Relaxed structures from a DFT study of an O vacancy near the interface of amorphous SiO2 on amorphous InGaZnO4

They can include metastable forms and reference structures, such as a clean host or a free molecule. Learned potentials proposed many of the starting structures, and made any amorphous part.

A reaction's end (Ga20H2In20O149Si35Zn20), relaxed in r2SCAN:
246
Lattice="11 0 0 0 11 0 0 0 26.3236" pbc="T T T"
O 4.771 10.277 0.041
Si 9.341 10.089 0.098
O 7.65 9.956 0.173
O 9.777 0.56 0.445
O 6.74 1.877 0.391
O 1.571 7.457 0.51
O 4.668 3.732 0.57
Zn 0.478 5.759 0.576
Ga 6.299 0.143 0.721
Zn 8.845 2.154 0.655
O 2.181 2.492 0.721
O 2.108 10.412 0.795
In 5.428 5.777 0.92
O 9.571 6.001 0.966
O 6.664 7.449 1.145
O 10.045 9.036 1.145
In 8.678 7.569 1.844
Ga 0.947 8.717 1.884
Zn 2.998 3.861 1.976
In 1.895 0.991 2.187
O 9.029 3.215 2.242
O 1.071 4.721 2.199
O 6.066 10.753 2.472
O 4.307 5.373 2.664
Zn 4.643 9.354 2.705
O 2.73 8.44 2.821
Ga 10.686 3.612 2.88
O 10.986 7.472 3.069
O 0.744 10.23 3.138
O 6.023 2.785 3.188
O 0.459 2.011 3.316
O 3.513 10.919 3.283
O 3.152 2.533 3.453
Zn 7.879 2.448 3.578
O 8.196 8.542 3.6
Zn 3.656 6.955 3.713
Ga 5.548 4.453 3.761
O 7.041 5.529 3.862
Zn 0.815 5.908 3.903
Zn 7.407 10.287 3.858
In 5.035 1.164 4.016
Ga 2.268 9.836 4.139
O 5.148 8.144 4.224
O 8.577 0.779 4.269
O 10.373 4.554 4.503
In 10.654 0.619 4.667
Zn 6.852 7.333 4.663
In 9.987 8.19 4.764
O 2.436 6.128 4.958
Ga 2.564 2.202 5.178
O 6.063 10.774 5.234
O 1.779 0.537 5.372
O 4.805 4.552 5.444
In 8.393 4.906 5.401
O 7.353 3.068 5.638
O 2.698 9.001 5.69
O 8.569 6.949 5.774
O 10.565 9.845 5.8
O 4.277 1.893 5.929
H 7.843 8.898 5.873
Zn 4.982 9.256 5.963
O 0.234 7.014 6.085
H 7.81 9.616 6.108
O 10.248 1.931 6.317
O 1.893 3.568 6.272
Zn 10.904 3.73 6.33
Ga 3.194 4.947 6.269
Ga 1.957 7.516 6.511
In 8.081 1.169 6.555
Ga 5.673 3.436 6.716
O 6.076 7.806 6.971
In 1.902 10.469 7.237
O 9.465 4.833 7.298
O 3.166 6.39 7.438
Ga 10.061 6.654 7.484
Zn 9.653 10.146 7.531
O 6.55 4.89 7.642
O 4.22 10.126 7.59
Ga 4.472 0.943 7.653
O 6.125 1.781 7.663
O 4.008 3.902 7.908
Ga 7.41 8.383 8.019
Zn 5.208 6.461 8.126
O 1.622 8.577 8.149
O 2.697 1.257 8.171
O 9.197 8.177 8.198
Zn 10.397 1.706 8.367
O 0.22 10.937 8.443
O 8.516 2.311 8.526
Ga 2.4 3.034 8.46
Ga 7.923 4.085 8.637
O 0.57 3.28 8.777
O 0.381 6.165 8.768
In 2.258 6.987 9.44
Ga 6.74 1.519 9.467
O 4.324 7.637 9.521
O 6.862 9.262 9.504
O 4.972 0.726 9.734
Ga 10.751 4.697 9.667
In 4.702 9.626 9.718
Zn 4.819 4.132 9.871
O 8.925 4.971 9.937
O 6.594 3.344 9.963
Zn 0.863 9.673 9.956
O 3.12 3.044 10.255
O 6.277 6.134 10.485
O 3.459 5.573 10.586
O 2.787 10.135 10.735
O 7.633 0.75 10.872
In 8.349 9.72 10.904
O 10.301 10.387 10.891
In 3.126 1.135 10.998
O 1.327 8.04 11.081
O 0.511 5.01 11.328
Ga 7.906 5.874 11.262
Ga 4.772 6.756 11.324
O 9.759 2.559 11.445
Zn 2.329 4.276 11.525
O 8.954 7.337 11.665
In 7.731 2.694 11.846
Ga 10.57 0.945 11.865
O 1.265 1.653 11.986
O 4.737 8.541 12.031
O 5.696 2.533 12.37
In 0.106 6.942 12.359
Zn 10.559 3.878 12.636
O 7.615 4.666 12.63
In 2.668 8.966 12.712
O 7.548 9.518 12.81
O 3.588 1.124 13.075
O 4.545 5.752 13.084
O 9.901 0.092 13.436
O 2.165 6.9 13.383
O 2.426 4.202 13.458
Zn 8.488 7.942 13.541
Ga 5.729 9.229 13.519
Si 5.09 1.561 13.554
O 5.915 0.16 13.686
O 10.219 5.535 13.662
O 10.379 8.425 13.712
Zn 7.889 0.23 13.756
O 1.347 10.194 13.751
In 5.931 4.251 13.905
Si 3.091 5.657 13.894
In 1.894 2.079 14.005
O 8.195 2.128 14.031
O 10.838 2.716 14.162
Si 10.818 9.92 14.155
O 6.633 7.786 14.382
O 4.056 9.232 14.505
O 5.064 2.565 14.794
Si 9.444 2.579 14.993
Si 9.734 5.487 15.204
O 8.631 6.681 15.425
O 6.327 5.338 15.541
O 3.392 5.666 15.486
O 9.066 4.059 15.55
Si 6.978 6.767 15.617
O 10.371 10.061 15.723
O 2.094 2.071 15.983
O 0.016 5.714 16.145
Si 4.028 9.711 16.072
O 9.697 1.579 16.235
O 5.368 10.59 16.281
O 2.725 10.56 16.481
O 7.886 10.775 16.464
Si 9.49 0.033 16.663
Si 3.575 5.131 17.011
O 6.611 7.459 17.027
Si 2.457 1.038 17.134
O 4.391 3.762 17.066
O 4.165 8.48 17.098
Si 6.499 0.192 17.239
O 6.304 1.793 17.376
O 2.079 4.951 17.63
Si 0.568 5.525 17.639
Si 4.96 2.541 17.927
Si 5.222 7.529 17.865
O 3.779 1.435 18.005
O 4.432 6.132 17.963
O 1.251 0.958 18.209
O 9.906 10.78 18.194
O 0.572 7.01 18.292
O 10.58 4.563 18.498
O 6.454 10.553 18.729
Si 10.913 0.726 19.051
O 10.064 2.082 19.302
O 5.708 8.094 19.314
O 5.37 3.096 19.403
O 2.613 8.11 19.619
Si 1.165 7.389 19.731
Si 10.34 3.592 19.768
Si 5.861 9.614 19.897
O 4.342 9.98 20.349
O 3.13 4.008 20.407
O 0.293 0.045 20.457
O 0.174 8.408 20.503
O 1.352 6.035 20.583
O 0.661 3.521 20.685
Si 4.711 3.851 20.652
O 9.121 4.133 20.715
O 5.266 5.364 20.858
Si 3.342 8.831 20.882
Si 1.791 4.573 21.085
O 6.733 9.756 21.242
Si 0.619 9.737 21.33
O 2.186 9.585 21.725
O 4.069 7.665 21.762
O 4.963 3.006 22.008
Si 5.031 6.402 22.074
Si 8.831 3.955 22.296
O 6.505 6.941 22.42
O 7.538 3.03 22.536
O 1.956 4.691 22.681
O 10.829 9.836 22.713
O 6.07 0.817 22.845
O 8.918 8.033 22.849
Si 6.753 10.351 22.769
Si 6.104 2.416 22.982
O 10.158 3.388 23.019
O 8.559 5.396 23.062
O 8.331 10.601 23.089
Si 7.871 6.879 23.235
O 4.401 5.552 23.333
Si 9.441 9.479 23.405
O 6.095 9.35 23.832
Si 2.948 5.038 23.89
O 5.768 2.857 24.508
Si 10.589 3.399 24.588
O 2.38 6.323 24.714
O 0.765 2.316 24.812
O 2.993 3.676 24.785
O 7.595 6.927 24.842
O 9.716 9.438 24.986
O 3.016 0.901 25.122
O 2.852 9.06 25.068
O 10.937 4.894 25.165
Si 2.272 2.347 25.425
O 9.164 3.136 25.357
In 8.725 5.24 25.607
In 6.192 8.445 25.642
Si 2.771 7.549 25.701
Si 3.169 10.45 25.888
Si 5.962 3.19 26.078
O 4.324 7.256 26.184
O 6.893 4.532 26.282

A reaction's end (Ga20H2In20O149Si35Zn20), relaxed in r2SCAN:
246
Lattice="11 0 0 0 11 0 0 0 26.3236" pbc="T T T"
Si 9.303 10.087 0.111
O 7.61 9.966 0.164
O 4.697 10.279 0.227
O 6.719 1.89 0.393
O 9.732 0.554 0.485
O 1.526 7.472 0.525
O 4.644 3.744 0.581
Zn 0.46 5.774 0.6
Zn 8.82 2.162 0.675
Ga 6.295 0.162 0.759
O 2.145 2.539 0.758
O 1.998 10.443 0.816
In 5.415 5.787 0.934
O 9.557 5.998 1.036
O 6.688 7.435 1.161
O 9.987 9.032 1.17
Ga 0.86 8.752 1.909
Zn 2.992 3.897 2.01
In 8.671 7.549 1.98
In 1.844 1.033 2.208
O 1.054 4.771 2.245
O 9.023 3.208 2.273
O 6.135 10.845 2.532
Zn 4.642 9.44 2.597
O 4.309 5.4 2.682
O 2.593 8.468 2.816
Ga 10.662 3.669 2.919
O 10.85 7.534 3.138
O 6.031 2.868 3.201
O 0.693 10.295 3.186
O 3.495 10.945 3.229
O 0.447 2.074 3.368
O 3.16 2.554 3.469
Zn 7.873 2.481 3.613
Zn 3.606 7.012 3.649
O 8.126 8.547 3.729
Ga 5.584 4.538 3.791
O 7.059 5.649 3.937
Zn 0.753 5.99 3.934
In 5.013 1.223 3.971
Zn 7.351 10.288 4.043
O 5.078 8.226 4.077
Ga 2.26 9.863 4.118
O 8.551 0.814 4.434
O 10.328 4.615 4.538
In 10.689 0.65 4.705
Zn 6.726 7.408 4.795
O 2.412 6.195 4.93
In 9.904 8.266 4.885
Ga 2.604 2.259 5.209
O 5.947 10.84 5.268
O 1.834 0.591 5.391
O 4.821 4.647 5.462
In 8.373 5.021 5.502
O 7.357 3.171 5.61
O 2.704 9.042 5.68
O 4.344 2 5.94
Zn 4.907 9.258 5.894
O 10.611 9.902 5.865
O 8.575 7.032 6.022
O 0.217 7.064 6.12
Ga 3.19 5.032 6.235
O 10.282 1.968 6.344
O 1.924 3.633 6.266
Zn 10.939 3.788 6.334
H 7.81 9.526 6.275
In 8.155 1.394 6.526
Ga 1.938 7.571 6.508
Ga 5.656 3.488 6.73
O 5.992 7.737 6.752
O 9.526 4.846 7.344
In 2.025 10.531 7.255
O 3.118 6.433 7.429
Ga 7.514 8.58 7.498
Ga 4.582 0.952 7.607
O 6.242 1.776 7.641
O 6.637 4.904 7.623
Ga 10.061 6.708 7.558
O 4.234 10.149 7.564
H 8.636 0.002 7.697
Zn 10.001 9.959 7.719
O 4.093 3.984 7.938
Zn 5.302 6.503 8.092
O 2.829 1.33 8.158
O 1.623 8.639 8.158
O 9.232 8.232 8.32
Zn 10.506 1.768 8.399
O 0.398 0.059 8.489
O 8.615 2.327 8.502
Ga 2.516 3.09 8.504
Ga 7.985 4.082 8.637
O 0.68 3.334 8.784
O 0.394 6.22 8.817
O 6.9 9.262 9.175
In 2.3 7.015 9.425
Ga 6.807 1.467 9.48
O 4.395 7.61 9.485
In 4.81 9.594 9.637
O 5.059 0.7 9.699
Ga 10.8 4.717 9.67
O 6.676 3.3 9.936
Zn 4.928 4.188 9.917
O 8.966 4.941 9.958
Zn 0.983 9.686 9.99
O 3.239 3.05 10.29
O 6.233 5.987 10.517
O 3.432 5.599 10.591
In 8.378 9.497 10.646
O 2.892 10.108 10.696
O 10.298 10.303 10.76
O 7.735 0.676 10.859
In 3.214 1.111 10.962
O 1.391 8.036 11.108
Ga 7.914 5.843 11.247
O 0.554 4.982 11.335
Ga 4.763 6.721 11.341
O 9.822 2.531 11.37
Zn 2.38 4.261 11.534
O 8.974 7.307 11.585
Ga 10.582 0.873 11.729
In 7.795 2.707 11.799
O 1.3 1.54 11.907
O 4.747 8.478 12.036
O 5.756 2.487 12.328
In 0.161 6.898 12.355
Zn 10.612 3.829 12.618
O 7.651 4.652 12.631
O 7.503 9.42 12.559
In 2.705 8.935 12.723
O 3.643 1.101 13.049
O 4.552 5.692 13.085
O 9.929 0.035 13.308
Zn 7.922 0.193 13.32
O 2.183 6.858 13.395
Zn 8.503 7.966 13.449
Si 5.155 1.525 13.523
O 2.43 4.149 13.461
Ga 5.761 9.203 13.485
O 5.972 0.112 13.629
O 10.239 5.496 13.637
O 10.388 8.392 13.654
O 1.363 10.165 13.746
In 1.894 1.971 13.946
O 8.225 2.049 13.915
In 5.975 4.223 13.904
Si 3.097 5.602 13.902
O 10.855 2.64 14.119
Si 10.817 9.892 14.098
O 6.742 7.853 14.405
O 4.09 9.22 14.495
O 5.155 2.521 14.771
Si 9.439 2.502 14.917
Si 9.743 5.42 15.178
O 8.674 6.627 15.445
O 9.043 3.989 15.456
O 6.318 5.385 15.497
O 3.39 5.635 15.491
Si 7.034 6.78 15.62
O 10.32 10.031 15.645
O 2.15 2.028 15.918
O 0.026 5.589 16.134
Si 4.054 9.697 16.066
O 9.662 1.526 16.181
O 5.37 10.606 16.279
O 2.735 10.523 16.482
O 7.881 10.705 16.574
Si 9.474 10.986 16.637
O 4.42 3.745 17.049
Si 3.591 5.11 17.014
O 6.65 7.442 17.042
Si 2.483 1.02 17.101
O 4.202 8.46 17.083
Si 6.492 0.176 17.274
O 6.325 1.784 17.403
O 2.1 4.925 17.647
Si 0.571 5.454 17.635
Si 4.972 2.528 17.928
Si 5.25 7.508 17.863
O 3.795 1.421 17.984
O 4.454 6.113 17.958
O 9.985 10.733 18.142
O 1.273 0.998 18.171
O 0.526 6.947 18.278
O 10.602 4.485 18.506
O 6.375 10.559 18.773
Si 10.952 0.694 19.015
O 10.071 2.021 19.314
O 5.7 8.076 19.324
O 5.341 3.091 19.412
O 2.551 8.049 19.619
Si 1.093 7.344 19.724
Si 10.352 3.529 19.785
Si 5.798 9.595 19.923
O 0.358 0.001 20.408
O 3.124 4.062 20.434
O 4.266 9.926 20.353
O 0.105 8.377 20.483
O 1.255 6.001 20.601
O 0.669 3.468 20.715
Si 4.701 3.85 20.665
O 9.124 4.074 20.719
O 5.308 5.341 20.887
Si 3.282 8.765 20.884
Si 1.761 4.565 21.111
Si 0.578 9.696 21.313
O 6.644 9.741 21.289
O 4.032 7.609 21.754
O 2.126 9.484 21.755
O 4.937 2.993 22.016
Si 5.025 6.381 22.091
Si 8.814 3.933 22.299
O 7.52 3.007 22.547
O 6.474 6.966 22.462
O 1.929 4.705 22.707
O 10.756 9.864 22.672
Si 6.678 10.34 22.812
O 6.018 0.816 22.885
O 8.9 8.026 22.868
Si 6.077 2.415 22.997
O 10.137 3.385 23.048
O 8.533 5.386 23.028
O 8.258 10.576 23.132
Si 7.86 6.861 23.239
O 4.389 5.534 23.35
Si 9.401 9.482 23.415
Si 2.931 5.048 23.911
O 6.001 9.371 23.897
O 5.745 2.882 24.517
Si 10.568 3.415 24.615
O 2.382 6.342 24.737
O 0.745 2.332 24.85
O 2.97 3.689 24.81
O 7.597 6.91 24.851
O 9.708 9.457 24.995
O 2.839 9.083 25.125
O 3.011 0.921 25.195
O 10.911 4.915 25.188
O 9.147 3.155 25.392
Si 2.252 2.37 25.465
In 8.714 5.258 25.667
Si 2.747 7.564 25.74
In 6.206 8.423 25.669
Si 3.12 10.467 25.965
Si 5.938 3.204 26.087
O 4.302 7.277 26.236
O 6.874 4.54 26.305

A reaction's end (Ga20H2In20O149Si35Zn20), relaxed in r2SCAN:
246
Lattice="11 0 0 0 11 0 0 0 26.3236" pbc="T T T"
O 6.862 4.51 -0.002
Si 9.297 10.04 0.13
O 4.708 10.247 0.096
O 7.603 9.932 0.177
O 6.699 1.848 0.383
O 9.742 0.506 0.499
O 1.505 7.419 0.534
Zn 8.809 2.106 0.598
O 4.623 3.707 0.559
Zn 0.417 5.719 0.615
Ga 6.253 0.117 0.724
O 2.124 2.474 0.734
O 2.044 10.401 0.822
In 5.379 5.756 0.929
O 9.511 5.966 1.008
O 6.613 7.432 1.157
O 9.965 8.979 1.19
In 8.601 7.509 1.927
Ga 0.854 8.638 1.933
Zn 2.947 3.84 1.983
In 1.836 0.959 2.202
O 9.004 3.163 2.197
O 1.009 4.667 2.224
O 6.031 10.751 2.488
O 4.245 5.348 2.655
Zn 4.595 9.325 2.667
O 2.661 8.398 2.819
Ga 10.654 3.524 2.879
O 5.964 2.783 3.141
O 10.883 7.409 3.11
O 0.669 10.15 3.2
O 3.47 10.873 3.292
O 0.39 1.919 3.358
O 3.083 2.481 3.441
Zn 7.815 2.393 3.468
Zn 3.622 6.935 3.725
O 8.116 8.515 3.681
Ga 5.502 4.449 3.753
O 6.967 5.563 3.843
Zn 7.343 10.239 3.883
In 4.98 1.158 3.979
Zn 0.714 5.84 3.96
Ga 2.236 9.778 4.139
O 5.099 8.163 4.218
O 8.52 0.76 4.286
O 10.327 4.405 4.524
In 10.613 0.501 4.72
Zn 6.784 7.327 4.847
In 9.901 8.162 4.816
O 2.385 6.081 4.923
Ga 2.518 2.159 5.18
In 8.358 4.85 5.296
O 6.079 10.842 5.27
O 1.729 0.491 5.402
O 4.729 4.55 5.419
O 7.244 3.077 5.561
O 2.654 8.945 5.692
O 8.55 6.845 5.775
O 4.246 1.871 5.888
O 10.406 9.786 5.93
O 0.146 6.889 6.028
Zn 4.978 9.244 5.958
O 1.818 3.512 6.264
Ga 3.127 4.933 6.289
In 7.902 1.199 6.384
O 10.068 1.729 6.383
Zn 10.824 3.531 6.38
Ga 1.848 7.447 6.448
Ga 5.598 3.469 6.7
O 6.188 7.883 6.89
H 7.837 10.22 6.912
O 9.373 4.648 7.237
In 2.022 10.428 7.261
O 2.98 6.36 7.432
Ga 9.956 6.466 7.43
Ga 4.483 0.938 7.621
O 6.118 1.772 7.616
O 6.551 4.867 7.618
O 4.218 10.114 7.58
Ga 7.525 8.826 7.773
O 3.958 3.868 7.859
Zn 10.34 9.465 7.905
O 1.383 8.535 8.042
O 2.742 1.253 8.128
O 9.119 7.939 8.177
Zn 5.656 6.624 8.349
Zn 10.322 1.501 8.429
Ga 2.343 2.988 8.44
O 8.433 2.118 8.459
Ga 7.934 3.986 8.544
O 0.45 10.947 8.57
O 0.499 3.171 8.742
O 0.319 6.052 8.718
H 9.082 10.322 8.894
In 2.212 6.965 9.362
O 6.805 9.29 9.409
Ga 6.708 1.533 9.484
O 4.281 7.66 9.461
O 4.979 0.744 9.725
Ga 10.755 4.604 9.69
Zn 4.777 4.144 9.762
In 4.751 9.624 9.763
O 6.57 3.366 9.896
O 8.911 4.841 9.891
O 3.101 3.045 10.213
Zn 1.004 9.829 10.194
O 6.304 6.236 10.345
O 3.488 5.567 10.546
In 8.451 9.916 10.635
O 2.884 10.194 10.836
O 7.629 0.872 10.935
O 1.406 8.049 11.043
In 3.235 1.2 11.088
Ga 7.947 5.919 11.125
O 10.447 10.507 11.061
O 0.555 5.023 11.309
Ga 4.769 6.771 11.265
O 9.833 2.632 11.444
Zn 2.365 4.282 11.517
O 9.076 7.277 11.569
In 7.778 2.823 11.797
Ga 10.677 1.065 11.987
O 4.788 8.547 11.999
O 1.376 1.767 12.059
In 0.146 6.968 12.322
O 5.726 2.581 12.356
O 7.585 4.778 12.538
O 7.582 9.562 12.532
Zn 10.617 3.939 12.673
In 2.74 8.977 12.768
O 4.584 5.81 13.047
O 3.671 1.163 13.162
Zn 8.529 8.038 13.326
O 2.199 6.938 13.385
Ga 5.827 9.283 13.439
O 9.957 0.172 13.519
Zn 7.968 0.29 13.462
O 2.487 4.248 13.451
Si 5.192 1.608 13.575
O 10.392 8.47 13.649
O 6.018 0.196 13.663
O 10.258 5.58 13.668
O 1.383 10.193 13.762
O 8.245 2.188 13.944
In 5.985 4.322 13.889
Si 3.144 5.704 13.882
In 1.98 2.17 14.069
O 10.887 2.733 14.163
Si 10.848 9.937 14.164
O 6.815 7.925 14.338
O 4.157 9.276 14.482
O 5.204 2.617 14.813
Si 9.469 2.587 14.964
Si 9.776 5.511 15.215
O 9.094 4.073 15.52
O 6.352 5.487 15.47
O 3.446 5.695 15.471
O 8.713 6.708 15.504
Si 7.077 6.881 15.589
O 10.401 10.035 15.733
O 2.13 2.168 16.046
Si 4.093 9.779 16.047
O 0.085 5.684 16.136
O 9.699 1.57 16.197
O 5.42 10.661 16.283
O 2.787 10.645 16.422
O 7.926 10.755 16.566
Si 9.524 0.026 16.663
Si 3.637 5.174 17.002
O 6.641 7.579 16.98
O 4.465 3.809 17.065
O 4.184 8.552 17.087
Si 2.517 1.089 17.151
Si 6.542 0.23 17.277
O 6.373 1.838 17.402
O 2.147 4.996 17.637
Si 0.621 5.529 17.637
Si 5.261 7.6 17.832
Si 5.024 2.587 17.933
O 4.496 6.191 17.93
O 3.846 1.478 18.01
O 1.334 0.966 18.246
O 9.996 10.784 18.182
O 0.583 7.015 18.292
O 10.638 4.559 18.495
O 6.422 10.617 18.777
Si 10.973 0.732 19.055
O 10.108 2.083 19.285
O 5.727 8.136 19.3
O 5.404 3.143 19.416
O 2.606 8.12 19.636
Si 1.157 7.399 19.737
Si 10.368 3.591 19.761
Si 5.85 9.642 19.921
O 3.138 4.036 20.405
O 4.33 9.981 20.39
O 0.319 0.056 20.474
O 0.161 8.416 20.507
O 1.34 6.044 20.593
O 0.674 3.521 20.699
Si 4.716 3.87 20.663
O 9.132 4.125 20.693
O 5.271 5.378 20.894
Si 3.327 8.831 20.909
Si 1.795 4.586 21.089
Si 0.606 9.739 21.347
O 6.721 9.757 21.274
O 4.047 7.66 21.788
O 2.167 9.57 21.76
O 4.949 3.008 22.012
Si 5.015 6.408 22.111
Si 8.822 3.953 22.271
O 7.53 3.023 22.51
O 6.479 6.966 22.46
O 1.954 4.696 22.686
O 10.797 9.844 22.721
Si 6.725 10.348 22.8
O 6.055 0.821 22.861
O 8.906 8.026 22.873
Si 6.097 2.42 22.978
O 10.146 3.393 23.008
O 8.536 5.39 23.036
O 8.3 10.586 23.148
Si 7.86 6.867 23.246
O 4.386 5.553 23.371
Si 9.424 9.471 23.434
Si 2.93 5.026 23.91
O 6.039 9.366 23.866
O 5.768 2.874 24.502
Si 10.552 3.39 24.581
O 2.344 6.298 24.742
O 0.723 2.304 24.82
O 2.957 3.652 24.791
O 7.58 6.902 24.855
O 9.709 9.414 25.016
O 2.973 0.88 25.146
O 2.789 9.039 25.105
O 10.884 4.877 25.188
O 9.115 3.112 25.326
Si 2.229 2.33 25.438
In 8.687 5.218 25.634
In 6.159 8.413 25.647
Si 2.715 7.526 25.733
Si 3.11 10.431 25.921
Si 5.928 3.175 26.081
O 4.272 7.244 26.213

A reaction's end (Ga20H2In20O149Si35Zn20), relaxed in r2SCAN:
246
Lattice="11 0 0 0 11 0 0 0 26.3236" pbc="T T T"
Si 9.304 10.05 0.124
O 4.727 10.256 0.067
O 7.61 9.932 0.162
O 6.705 1.856 0.387
O 9.736 0.52 0.486
O 1.529 7.431 0.527
O 4.629 3.714 0.566
Zn 0.432 5.735 0.616
Ga 6.267 0.122 0.714
Zn 8.815 2.125 0.658
O 2.15 2.47 0.741
O 2.066 10.392 0.815
In 5.387 5.762 0.919
O 9.524 5.971 1.009
O 6.62 7.437 1.158
O 9.975 8.993 1.19
In 8.609 7.518 1.912
Ga 0.906 8.673 1.918
Zn 2.988 3.84 1.988
In 1.874 0.962 2.206
O 1.05 4.685 2.22
O 9.027 3.169 2.257
O 6.057 10.745 2.474
O 4.304 5.356 2.675
Zn 4.636 9.331 2.705
O 2.706 8.412 2.832
Ga 10.683 3.558 2.899
O 10.953 7.425 3.09
O 6.028 2.805 3.168
O 0.726 10.19 3.177
O 3.505 10.896 3.293
O 0.455 1.965 3.366
O 3.149 2.505 3.458
Zn 7.873 2.404 3.591
Zn 3.676 6.946 3.727
O 8.142 8.479 3.694
Ga 5.568 4.471 3.773
Zn 7.386 10.227 3.843
O 7.032 5.576 3.941
Zn 0.79 5.863 3.937
In 5.023 1.181 3.982
Ga 2.27 9.8 4.146
O 5.146 8.155 4.238
O 8.571 0.715 4.267
O 10.377 4.469 4.537
In 10.652 0.56 4.713
In 9.947 8.152 4.78
O 2.442 6.097 4.941
Zn 6.838 7.343 4.922
Ga 2.584 2.186 5.192
O 6.1 10.825 5.232
O 1.784 0.526 5.416
O 4.807 4.543 5.45
In 8.393 4.833 5.404
O 7.343 2.999 5.614
O 2.73 8.982 5.702
O 10.522 9.794 5.823
O 4.296 1.865 5.928
O 8.64 6.854 5.857
Zn 5.012 9.265 5.963
O 0.201 6.978 6.072
O 1.898 3.534 6.297
Zn 10.89 3.598 6.349
Ga 3.215 4.951 6.312
In 7.895 0.924 6.437
O 10.122 1.802 6.357
Ga 1.923 7.472 6.433
Ga 5.713 3.462 6.717
O 6.313 8.003 6.908
O 9.473 4.705 7.31
In 2.13 10.499 7.267
O 2.995 6.37 7.449
Ga 9.939 6.591 7.444
O 6.663 4.885 7.623
Ga 7.615 9.206 7.619
O 4.29 10.162 7.605
Ga 4.554 0.988 7.686
O 6.182 1.81 7.685
Zn 10.579 9.405 7.731
O 4.04 3.896 7.886
O 1.503 8.608 8.065
O 2.807 1.285 8.243
O 9.184 8.187 8.191
Zn 10.415 1.625 8.33
Ga 2.412 3.052 8.443
Zn 5.867 6.748 8.38
O 0.446 10.975 8.501
O 8.519 2.164 8.57
Ga 8.003 3.983 8.589
H 8.839 10.846 8.75
O 0.578 3.26 8.752
O 0.305 6.21 8.766
H 9.379 10.888 9.274
In 2.277 7.003 9.364
O 6.938 9.342 9.408
O 4.364 7.693 9.457
Ga 6.832 1.495 9.552
Ga 10.783 4.699 9.645
O 5.064 0.744 9.775
Zn 4.844 4.151 9.775
In 4.833 9.646 9.772
O 6.629 3.355 9.946
O 8.945 4.909 9.929
Zn 1.017 9.793 10.118
O 3.146 3.087 10.24
O 6.329 6.251 10.362
O 3.508 5.606 10.539
O 2.888 10.171 10.777
In 8.414 9.524 10.857
O 10.34 10.367 10.907
O 7.7 0.754 11.048
In 3.19 1.186 10.986
O 1.416 8.052 11.058
Ga 7.95 5.919 11.17
O 0.566 5.038 11.3
Ga 4.783 6.785 11.275
O 9.813 2.611 11.413
Zn 2.397 4.328 11.512
O 8.997 7.377 11.595
Ga 10.576 0.974 11.834
In 7.784 2.826 11.819
O 1.294 1.635 11.958
O 4.785 8.542 12.024
In 0.165 6.96 12.328
O 5.737 2.583 12.372
Zn 10.659 3.893 12.623
O 7.577 4.791 12.577
In 2.722 8.983 12.743
O 7.552 9.455 12.741
O 3.627 1.167 13.064
O 4.561 5.774 13.053
Zn 7.893 0.315 13.329
O 9.919 0.124 13.396
O 2.443 4.222 13.443
O 2.187 6.923 13.387
Si 5.136 1.587 13.545
Ga 5.772 9.244 13.525
O 5.945 0.171 13.628
O 10.241 5.557 13.627
Zn 8.514 7.937 13.552
O 10.397 8.446 13.646
O 1.359 10.208 13.741
O 8.218 2.165 13.936
In 5.939 4.276 13.897
Si 3.114 5.672 13.883
In 1.911 2.059 13.985
O 10.866 2.716 14.142
Si 10.817 9.941 14.118
O 6.659 7.819 14.417
O 4.085 9.258 14.5
O 5.115 2.572 14.799
Si 9.448 2.568 14.938
Si 9.754 5.482 15.172
O 8.657 6.684 15.403
O 9.074 4.055 15.493
O 6.348 5.353 15.533
O 3.423 5.674 15.472
Si 7.005 6.779 15.63
O 10.343 10.051 15.675
O 2.12 2.07 15.962
O 0.027 5.691 16.13
Si 4.054 9.734 16.073
O 9.666 1.563 16.18
O 5.378 10.633 16.271
O 2.738 10.562 16.487
Si 9.481 0.021 16.639
O 7.887 10.738 16.561
Si 3.59 5.142 17.003
Si 2.479 1.05 17.128
O 4.411 3.776 17.06
O 6.648 7.441 17.057
O 4.209 8.494 17.085
Si 6.5 0.205 17.267
O 6.329 1.811 17.393
O 2.091 4.957 17.613
Si 0.571 5.509 17.629
Si 4.979 2.556 17.926
Si 5.245 7.534 17.872
O 3.803 1.447 17.992
O 4.436 6.146 17.959
O 1.284 1 18.214
O 9.974 10.771 18.151
O 0.554 6.992 18.289
O 10.592 4.537 18.489
O 6.383 10.578 18.76
Si 10.94 0.723 19.034
O 10.064 2.062 19.294
O 5.7 8.1 19.329
O 5.365 3.112 19.407
O 2.582 8.093 19.631
Si 1.131 7.374 19.734
Si 10.339 3.571 19.764
Si 5.823 9.619 19.923
O 0.311 0.028 20.437
O 3.118 4.022 20.41
O 4.302 9.959 20.386
O 0.135 8.393 20.5
O 1.31 6.02 20.589
O 0.654 3.499 20.689
Si 4.698 3.851 20.659
O 9.118 4.113 20.71
O 5.262 5.357 20.882
Si 3.303 8.805 20.905
Si 1.772 4.565 21.09
Si 0.584 9.722 21.329
O 6.702 9.759 21.266
O 4.032 7.637 21.78
O 2.142 9.543 21.753
O 4.941 2.993 22.009
Si 5.007 6.388 22.099
Si 8.813 3.941 22.29
O 7.52 3.013 22.524
O 6.472 6.944 22.452
O 1.933 4.68 22.687
O 10.773 9.847 22.698
Si 6.71 10.34 22.798
O 6.038 0.812 22.873
O 8.893 8.02 22.875
Si 6.084 2.411 22.986
O 10.134 3.38 23.03
O 8.531 5.382 23.05
O 8.283 10.578 23.148
Si 7.848 6.86 23.248
O 4.374 5.533 23.356
Si 9.412 9.468 23.431
O 6.028 9.343 23.85
Si 2.918 5.02 23.904
O 5.753 2.872 24.507
Si 10.551 3.385 24.602
O 2.343 6.302 24.728
O 0.724 2.301 24.837
O 2.953 3.654 24.795
O 7.571 6.901 24.857
O 9.717 9.42 25.009
O 2.976 0.88 25.14
O 2.805 9.04 25.087
O 10.892 4.878 25.192
Si 2.234 2.328 25.444
O 9.123 3.115 25.364
In 8.694 5.223 25.636
In 6.158 8.421 25.646
Si 2.727 7.529 25.716
Si 3.127 10.43 25.907
Si 5.932 3.177 26.084
O 4.284 7.239 26.192
O 6.864 4.514 26.314
